Relaxed structures: Pa-3 RuTe2(100) on F-43m GaSb(110)

2 cells of RuTe2(100) on 3 of GaSb(110), with [010] along [001]; the film is strained by +1.0% and −4.8% in the plane and +1.2% along its normal. The learned potential PET-MAD placed the film on the substrate, for up to three pairs of terminations. DFT then relaxed up to 6 Å on each side of the interface, with the rest of the substrate held and the rest of the film rigid, and the same atoms of each slab alone.

The interface (33 Ga, 28 Ru, 33 Sb and 56 Te atoms), relaxed in r2SCAN+rVV10:
150
Lattice="0 6.1097 0 -12.9606 0 0 0 0 60.48" pbc="T T F"
Sb -10.806 1.736 7.793
Sb -6.486 1.736 7.793
Sb -2.165 1.736 7.793
Ga -8.648 0.458 8.572
Ga -4.328 0.458 8.572
Ga -0.007 0.458 8.572
Ga -10.796 3.026 10.13
Ga -6.476 3.026 10.13
Ga -2.155 3.026 10.13
Sb -12.958 4.568 10.258
Sb -8.637 4.568 10.258
Sb -4.317 4.568 10.258
Ga -12.958 0.015 12.401
Ga -8.637 0.015 12.401
Ga -4.317 0.015 12.401
Sb -10.797 1.552 12.365
Sb -6.477 1.552 12.365
Sb -2.157 1.552 12.365
Ga -10.8 3.055 14.547
Ga -6.48 3.055 14.547
Ga -2.16 3.055 14.547
Sb -8.64 4.582 14.547
Sb -4.32 4.582 14.547
Sb 0 4.582 14.547
Ga -8.64 0 16.707
Ga -4.32 0 16.707
Ga 0 0 16.707
Sb -10.8 1.527 16.707
Sb -6.48 1.527 16.707
Sb -2.16 1.527 16.707
Ga -10.8 3.055 18.867
Ga -6.48 3.055 18.867
Ga -2.16 3.055 18.867
Sb -8.64 4.582 18.867
Sb -4.32 4.582 18.867
Sb 0 4.582 18.867
Ga -8.64 0 21.027
Ga -4.32 0 21.027
Ga 0 0 21.027
Sb -10.8 1.527 21.027
Sb -6.48 1.527 21.027
Sb -2.16 1.527 21.027
Ga -10.8 3.055 23.187
Ga -6.48 3.055 23.187
Ga -2.16 3.055 23.187
Sb -8.64 4.582 23.187
Sb -4.32 4.582 23.187
Sb 0 4.582 23.187
Ga -8.663 0.011 25.315
Ga -4.3 0.023 25.309
Sb -6.478 1.477 25.293
Sb -10.836 1.556 25.394
Sb -2.127 1.555 25.388
Ga -12.958 6.082 25.394
Sb -8.604 4.383 27.317
Sb -4.376 4.497 27.389
Ga -6.454 2.838 27.532
Ga -2.098 3.195 27.497
Ga -10.931 3.135 27.56
Sb -0.023 4.822 27.716
Ga -8.815 6.061 29.25
Ga -3.995 0.038 29.364
Sb -6.429 1.118 29.671
Sb -10.639 1.676 29.735
Sb -2.295 1.905 29.767
Ga -0.047 0.342 30.047
Te -5.885 3.315 31.506
Te -12.524 3.416 31.5
Te -9.199 4.771 31.52
Te -2.745 4.869 31.5
Ru -10.17 2.542 32.286
Ru -3.569 2.587 32.298
Ru -6.894 5.619 32.306
Ru -0.413 5.637 32.367
Te -10.988 0.256 33.096
Te -4.448 0.281 33.105
Te -7.735 1.805 33.117
Te -1.194 1.842 33.156
Te -10.941 3.306 34.698
Te -4.447 3.319 34.702
Te -7.699 4.882 34.689
Te -1.228 4.881 34.75
Ru -6.863 2.568 35.509
Ru -10.098 5.624 35.506
Ru -3.628 5.631 35.544
Ru -0.379 2.573 35.559
Te -12.489 0.265 36.378
Te -6.016 0.269 36.367
Te -9.259 1.824 36.367
Te -2.771 1.822 36.378
Te -12.496 3.323 37.937
Te -6.016 3.323 37.937
Te -9.256 4.882 37.937
Te -2.776 4.882 37.937
Ru -10.098 2.574 38.778
Ru -3.617 2.574 38.778
Ru -6.856 5.629 38.774
Ru -0.376 5.629 38.774
Te -10.936 0.265 39.614
Te -4.456 0.265 39.614
Te -7.698 1.826 39.612
Te -1.218 1.826 39.612
Te -10.939 3.318 41.187
Te -4.458 3.318 41.187
Te -7.696 4.879 41.185
Te -1.216 4.879 41.185
Ru -6.858 2.573 42.023
Ru -0.377 2.573 42.023
Ru -10.094 5.625 42.022
Ru -3.614 5.625 42.022
Te -12.495 0.267 42.86
Te -6.014 0.267 42.86
Te -9.258 1.827 42.863
Te -2.778 1.827 42.863
Te -12.496 3.323 44.433
Te -6.016 3.323 44.433
Te -9.256 4.882 44.432
Te -2.776 4.882 44.432
Ru -10.098 2.574 45.273
Ru -3.617 2.574 45.273
Ru -6.856 5.629 45.269
Ru -0.376 5.629 45.269
Te -10.936 0.265 46.109
Te -4.456 0.265 46.109
Te -7.698 1.826 46.107
Te -1.218 1.826 46.107
Te -10.939 3.318 47.682
Te -4.458 3.318 47.682
Te -7.696 4.879 47.681
Te -1.216 4.879 47.681
Ru -6.857 2.566 48.518
Ru -0.377 2.566 48.518
Ru -10.098 5.629 48.517
Ru -3.617 5.629 48.517
Te -12.463 0.281 49.331
Te -5.983 0.281 49.331
Te -9.22 1.807 49.329
Te -2.74 1.807 49.329
Te -12.47 3.312 50.987
Te -5.989 3.312 50.987
Te -9.228 4.885 50.983
Te -2.748 4.885 50.983
Ru -10.027 2.512 51.606
Ru -3.547 2.512 51.606
Ru -6.788 5.683 51.608
Ru -0.308 5.683 51.608
Te -10.964 0.265 52.639
Te -4.483 0.265 52.639
Te -7.724 1.821 52.644
Te -1.244 1.821 52.644

The strained slab of Pa-3 RuTe2(100) alone (28 Ru and 56 Te atoms), relaxed in r2SCAN+rVV10:
84
Lattice="0 6.1097 0 -12.9606 0 0 0 0 34.56" pbc="T T F"
Te -12.436 3.298 6.688
Te -5.956 3.298 6.688
Te -9.196 4.854 6.688
Te -2.716 4.854 6.688
Ru -10.148 2.591 7.695
Ru -3.668 2.591 7.695
Ru -6.908 5.561 7.694
Ru -0.427 5.561 7.694
Te -10.95 0.238 8.348
Te -4.47 0.238 8.348
Te -7.71 1.805 8.348
Te -1.23 1.805 8.348
Te -10.957 3.3 9.969
Te -4.477 3.3 9.969
Te -7.717 4.853 9.969
Te -1.237 4.853 9.969
Ru -6.857 2.551 10.784
Ru -0.376 2.551 10.784
Ru -10.097 5.601 10.783
Ru -3.616 5.601 10.783
Te -12.498 0.245 11.628
Te -6.018 0.245 11.628
Te -9.258 1.798 11.629
Te -2.778 1.798 11.629
Te -12.497 3.297 13.196
Te -6.016 3.297 13.196
Te -9.256 4.856 13.195
Te -2.776 4.856 13.195
Ru -10.098 2.548 14.037
Ru -3.618 2.548 14.037
Ru -6.856 5.603 14.032
Ru -0.376 5.603 14.032
Te -10.936 0.238 14.872
Te -4.456 0.238 14.872
Te -7.698 1.799 14.87
Te -1.218 1.799 14.87
Te -10.939 3.292 16.446
Te -4.459 3.292 16.446
Te -7.697 4.852 16.444
Te -1.216 4.852 16.444
Ru -6.858 2.547 17.282
Ru -0.378 2.547 17.282
Ru -10.095 5.598 17.281
Ru -3.614 5.598 17.281
Te -12.495 0.24 18.119
Te -6.015 0.24 18.119
Te -9.259 1.801 18.121
Te -2.778 1.801 18.121
Te -12.497 3.297 19.692
Te -6.016 3.297 19.692
Te -9.256 4.856 19.691
Te -2.776 4.856 19.691
Ru -10.098 2.548 20.532
Ru -3.618 2.548 20.532
Ru -6.856 5.603 20.528
Ru -0.376 5.603 20.528
Te -10.936 0.238 21.368
Te -4.456 0.238 21.368
Te -7.698 1.799 21.366
Te -1.218 1.799 21.366
Te -10.939 3.292 22.941
Te -4.459 3.292 22.941
Te -7.697 4.852 22.939
Te -1.216 4.852 22.939
Ru -6.857 2.539 23.776
Ru -0.377 2.539 23.776
Ru -10.098 5.603 23.776
Ru -3.618 5.603 23.776
Te -12.463 0.254 24.59
Te -5.983 0.254 24.59
Te -9.221 1.781 24.588
Te -2.74 1.781 24.588
Te -12.47 3.286 26.245
Te -5.99 3.286 26.245
Te -9.228 4.858 26.242
Te -2.748 4.858 26.242
Ru -10.028 2.485 26.864
Ru -3.547 2.485 26.864
Ru -6.788 5.657 26.866
Ru -0.308 5.657 26.866
Te -10.964 0.238 27.897
Te -4.484 0.238 27.897
Te -7.725 1.794 27.903
Te -1.244 1.794 27.903
